Relaxed structures: P213 RuSi(100) on P3121 GeO2(10-11)

3 cells of RuSi(100) on 2 of GeO2(10-11), with [010] along [1-210]; the film is strained by +4.8% and +0.4% in the plane and −2.7% along its normal. The learned potential PET-MAD placed the film on the substrate, for up to three pairs of terminations. DFT then relaxed up to 6 Å on each side of the interface, with the rest of the substrate held and the rest of the film rigid, and the same atoms of each slab alone.

The strained slab of P213 RuSi(100) alone (60 Ru and 60 Si atoms), relaxed in r2SCAN+rVV10:
120
Lattice="4.9275 0 0 0 14.1621 0 0 0 34.56" pbc="T T F"
Ru 1.501 3.792 6.641
Ru 1.501 8.513 6.641
Ru 1.501 13.234 6.641
Si 4.023 3.03 6.699
Si 4.023 7.75 6.699
Si 4.023 12.471 6.699
Si 1.459 1.423 7.359
Si 1.458 6.144 7.359
Si 1.458 10.865 7.359
Ru 4.066 0.573 7.519
Ru 4.066 5.293 7.519
Ru 4.066 10.014 7.519
Ru 2.918 2.82 8.823
Si 0.606 3.86 8.824
Ru 2.918 7.541 8.823
Si 0.606 8.581 8.824
Ru 2.918 12.262 8.823
Si 0.606 13.302 8.824
Si 3.128 0.621 9.696
Si 3.127 5.342 9.696
Si 3.127 10.063 9.696
Ru 0.437 1.681 9.819
Ru 0.437 6.402 9.819
Ru 0.437 11.123 9.819
Ru 1.614 4.048 11.03
Ru 1.614 8.768 11.03
Ru 1.615 13.489 11.03
Si 3.879 3.002 11.142
Si 3.879 7.723 11.142
Si 3.88 12.444 11.142
Si 1.403 1.519 11.978
Si 1.403 6.24 11.978
Si 1.403 10.961 11.978
Ru 4.086 0.471 12.092
Ru 4.086 5.191 12.092
Ru 4.086 9.912 12.092
Ru 2.884 2.828 13.321
Ru 2.884 7.549 13.321
Ru 2.884 12.27 13.321
Si 0.644 3.882 13.43
Si 0.644 8.603 13.43
Si 0.644 13.324 13.43
Si 3.105 0.63 14.267
Si 3.105 5.351 14.267
Si 3.105 10.071 14.267
Ru 0.42 1.687 14.378
Ru 0.42 6.407 14.378
Ru 0.42 11.128 14.378
Ru 1.622 4.039 15.607
Ru 1.622 8.76 15.607
Ru 1.622 13.481 15.607
Si 3.863 2.993 15.719
Si 3.863 7.713 15.719
Si 3.863 12.434 15.719
Si 1.403 1.519 16.552
Si 1.403 6.24 16.552
Si 1.403 10.961 16.552
Ru 4.086 0.471 16.667
Ru 4.086 5.191 16.667
Ru 4.086 9.912 16.667
Ru 2.884 2.828 17.896
Ru 2.884 7.549 17.896
Ru 2.884 12.27 17.896
Si 0.644 3.882 18.005
Si 0.644 8.603 18.005
Si 0.644 13.324 18.005
Si 3.105 0.63 18.842
Si 3.105 5.351 18.842
Si 3.105 10.071 18.842
Ru 0.42 1.687 18.953
Ru 0.42 6.407 18.953
Ru 0.42 11.128 18.953
Ru 1.622 4.039 20.181
Ru 1.622 8.76 20.181
Ru 1.622 13.481 20.181
Si 3.863 2.993 20.293
Si 3.863 7.713 20.293
Si 3.863 12.434 20.293
Si 1.403 1.519 21.127
Si 1.403 6.24 21.127
Si 1.403 10.961 21.127
Ru 4.086 0.471 21.241
Ru 4.086 5.191 21.241
Ru 4.086 9.912 21.241
Ru 2.884 2.828 22.47
Ru 2.884 7.549 22.47
Ru 2.884 12.27 22.47
Si 0.644 3.882 22.579
Si 0.644 8.603 22.579
Si 0.644 13.324 22.579
Si 3.098 0.634 23.404
Si 3.098 5.354 23.404
Si 3.098 10.075 23.404
Ru 0.43 1.688 23.526
Ru 0.43 6.408 23.526
Ru 0.43 11.129 23.526
Ru 1.613 4.036 24.752
Ru 1.613 8.756 24.752
Ru 1.613 13.477 24.752
Si 3.849 2.978 24.851
Si 3.849 7.699 24.851
Si 3.849 12.419 24.851
Ru 4.031 0.459 25.727
Si 1.446 1.542 25.693
Ru 4.031 5.179 25.727
Si 1.446 6.263 25.693
Ru 4.031 9.9 25.727
Si 1.446 10.983 25.693
Ru 2.944 2.927 27.053
Ru 2.944 7.648 27.053
Ru 2.944 12.368 27.053
Si 0.621 3.81 27.159
Si 0.621 8.531 27.159
Si 0.621 13.252 27.159
Si 2.808 0.611 27.815
Ru 0.507 1.458 27.849
Si 2.808 5.331 27.815
Ru 0.507 6.178 27.849
Si 2.808 10.052 27.815
Ru 0.507 10.899 27.849
